Relaxed point defects in MgZn5O6 (Cmc21)

Each is one defect in a periodic cell, named by the atoms that it adds and removes. Nearby atoms may have rearranged, and its site needn't be the most stable one. Unless it was free, the lattice is the bulk crystal's, which may come from another functional.

One Zn vacancy (Mg16O96Zn79, charge -2), relaxed in r2SCAN:
191
Lattice="-9.6802 0 10.471 -9.6802 0 -10.471 -9.6802 -11.178 0" pbc="T T T"
O -17.762 -8.378 -8.477
O -16.131 -5.597 -8.474
O -12.942 -5.614 -8.474
O -11.311 -2.828 -8.468
O -9.681 0 -8.187
Mg -19.361 -9.328 -7.856
Zn -16.153 -9.336 -7.874
Zn -12.924 -3.738 -7.858
Zn -11.282 -0.934 -7.889
Mg -14.539 -6.537 -7.837
O -19.359 -9.262 -5.872
O -16.128 -9.311 -5.88
O -17.75 -6.505 -5.869
O -14.528 -6.522 -5.882
O -11.292 -6.52 -5.896
O -16.135 -3.722 -5.885
O -12.925 -3.743 -5.872
O -9.682 -3.734 -5.892
O -11.332 -0.951 -5.851
O -8.03 -0.956 -5.851
O -14.535 -0.935 -5.894
Zn -19.36 -11.169 -5.339
Zn -20.983 -8.376 -5.236
Zn -17.739 -8.378 -5.222
Zn -14.516 -8.38 -5.222
Zn -16.137 -5.582 -5.219
Zn -12.906 -5.607 -5.222
Zn -9.678 -5.586 -5.233
Zn -14.525 -2.782 -5.219
Zn -11.303 -2.803 -5.241
Zn -8.06 -2.812 -5.238
Zn -12.92 -0.006 -5.229
Zn -6.441 -0.005 -5.234
O -20.966 -8.359 -3.251
O -11.271 -8.379 -3.286
O -9.679 -5.613 -3.256
O -17.752 -2.778 -3.275
O -11.283 -2.79 -3.252
O -16.124 -0.004 -3.284
O -9.677 -0.004 -3.305
O -3.236 -0.004 -3.279
O -22.615 -11.156 -3.245
O -16.103 -11.156 -3.248
O -17.753 -8.358 -3.242
O -14.508 -8.401 -3.248
O -19.359 -5.584 -3.241
O -16.121 -5.571 -3.245
O -12.915 -5.592 -3.246
O -14.52 -2.813 -3.245
O -8.073 -2.791 -3.25
Zn -20.964 -10.244 -2.655
Zn -17.75 -10.244 -2.652
Mg -24.231 -10.25 -2.592
Mg -14.49 -10.25 -2.589
Zn -12.878 -7.476 -2.607
Mg -9.681 -7.47 -2.608
Zn -22.598 -7.445 -2.621
Mg -19.361 -7.437 -2.609
Zn -16.117 -7.443 -2.62
Mg -14.513 -4.661 -2.6
Zn -11.289 -4.659 -2.628
Zn -8.069 -4.66 -2.631
Zn -20.968 -4.624 -2.59
Zn -17.748 -4.625 -2.592
Zn -16.142 -1.852 -2.611
Zn -12.91 -1.852 -2.635
Mg -9.678 -1.847 -2.646
Zn -6.445 -1.85 -2.632
O -27.26 -10.159 -0.715
O -20.968 -10.238 -0.667
O -17.758 -10.248 -0.665
O -11.458 -10.157 -0.711
O -19.358 -7.443 -0.654
O -9.681 -7.435 -0.653
O -19.358 -2.099 -0.723
O -12.896 -1.87 -0.652
O -9.678 -1.859 -0.684
O -6.461 -1.865 -0.65
O -24.175 -10.266 -0.644
O -14.543 -10.269 -0.641
O -22.611 -7.464 -0.642
O -16.109 -7.471 -0.641
O -12.904 -7.425 -0.636
O -21.011 -4.69 -0.624
O -17.705 -4.69 -0.626
O -14.503 -4.66 -0.647
O -11.281 -4.65 -0.647
O -8.074 -4.654 -0.648
O -4.86 -4.659 -0.645
O -16.107 -1.882 -0.639
O -3.246 -1.882 -0.643
Zn -16.143 -11.174 -0.002
Zn -24.235 -8.415 -0.005
Zn -20.979 -8.365 -0.015
Zn -17.741 -8.38 -0.017
Zn -14.482 -8.418 0.001
Zn -11.269 -8.426 0.008
Zn -8.096 -8.431 0.005
Zn -22.614 -5.599 0.017
Zn -19.357 -5.56 -0.011
Zn -16.108 -5.606 0.015
Zn -12.89 -5.585 0.012
Zn -9.678 -5.604 0.01
Zn -6.467 -5.589 0.019
Zn -20.949 -2.756 0.018
Zn -17.766 -2.757 0.014
Zn -14.512 -2.806 0.013
Zn -11.283 -2.788 -0.009
Zn -8.071 -2.793 -0.014
Zn -4.843 -2.803 0.006
Zn -16.179 -0.008 0.01
Zn -12.898 -0.001 -0.01
Zn -9.688 -0.007 -0.018
Zn -3.176 -0.009 0.016
O -19.365 -11.162 1.959
O -24.214 -8.377 1.982
O -20.97 -8.394 1.967
O -17.756 -8.393 1.966
O -14.509 -8.378 1.985
O -11.284 -8.379 1.997
O -19.362 -5.57 1.98
O -16.1 -5.617 1.997
O -12.911 -5.595 1.992
O -9.679 -5.568 1.987
O -17.73 -2.829 2.002
O -14.503 -2.789 1.99
O -11.276 -2.807 1.971
O -8.085 -2.806 1.967
O -4.858 -2.787 1.984
O -16.101 -0.024 1.995
O -12.911 -0.016 1.973
O -6.455 -0.017 1.978
O -3.263 -0.026 1.998
Zn -22.601 -9.321 2.592
Mg -19.363 -9.312 2.595
Zn -16.127 -9.32 2.591
Zn -12.892 -9.34 2.603
Zn -20.975 -6.521 2.594
Zn -17.75 -6.52 2.596
Mg -14.501 -6.537 2.634
Zn -11.285 -6.527 2.612
Zn -8.076 -6.529 2.619
Mg -19.361 -3.711 2.616
Zn -16.119 -3.74 2.613
Zn -12.898 -3.732 2.617
Mg -9.679 -3.725 2.621
Zn -6.462 -3.731 2.609
Zn -17.761 -0.935 2.58
Mg -14.511 -0.939 2.622
Zn -11.29 -0.937 2.594
Zn -8.08 -0.938 2.594
Mg -4.853 -0.94 2.624
O -19.362 -9.31 4.543
O -22.589 -9.314 4.571
O -16.134 -9.311 4.57
O -12.917 -9.312 4.594
O -17.747 -6.524 4.577
O -14.508 -6.523 4.59
O -11.294 -6.501 4.596
O -16.118 -3.749 4.599
O -12.907 -3.722 4.591
O -9.68 -3.719 4.571
O -14.504 -0.935 4.575
O -11.286 -0.926 4.563
O -8.072 -0.933 4.563
Zn -19.356 -11.16 5.224
Zn -16.146 -11.176 5.231
Zn -20.971 -8.39 5.227
Zn -17.753 -8.396 5.231
Zn -14.521 -2.782 5.249
Zn -11.293 -2.784 5.231
Zn -8.068 -2.79 5.239
Zn -12.896 -0.001 5.238
Zn -14.527 -8.38 5.251
Zn -16.131 -5.614 5.251
Zn -12.903 -5.581 5.261
Zn -9.683 -5.568 5.257
O -17.769 -8.375 7.188
O -14.53 -8.399 7.225
O -16.122 -5.593 7.225
O -12.917 -5.571 7.232
O -14.521 -2.815 7.223
O -11.284 -2.779 7.191
O -9.679 -0.017 7.17
Zn -20.943 -10.271 7.888
Zn -17.776 -10.266 7.884
Zn -16.161 -7.474 7.869
Mg -14.526 -4.661 7.872
Zn -12.897 -1.856 7.853
Mg -9.679 -1.843 7.885
O -16.138 -7.426 9.838
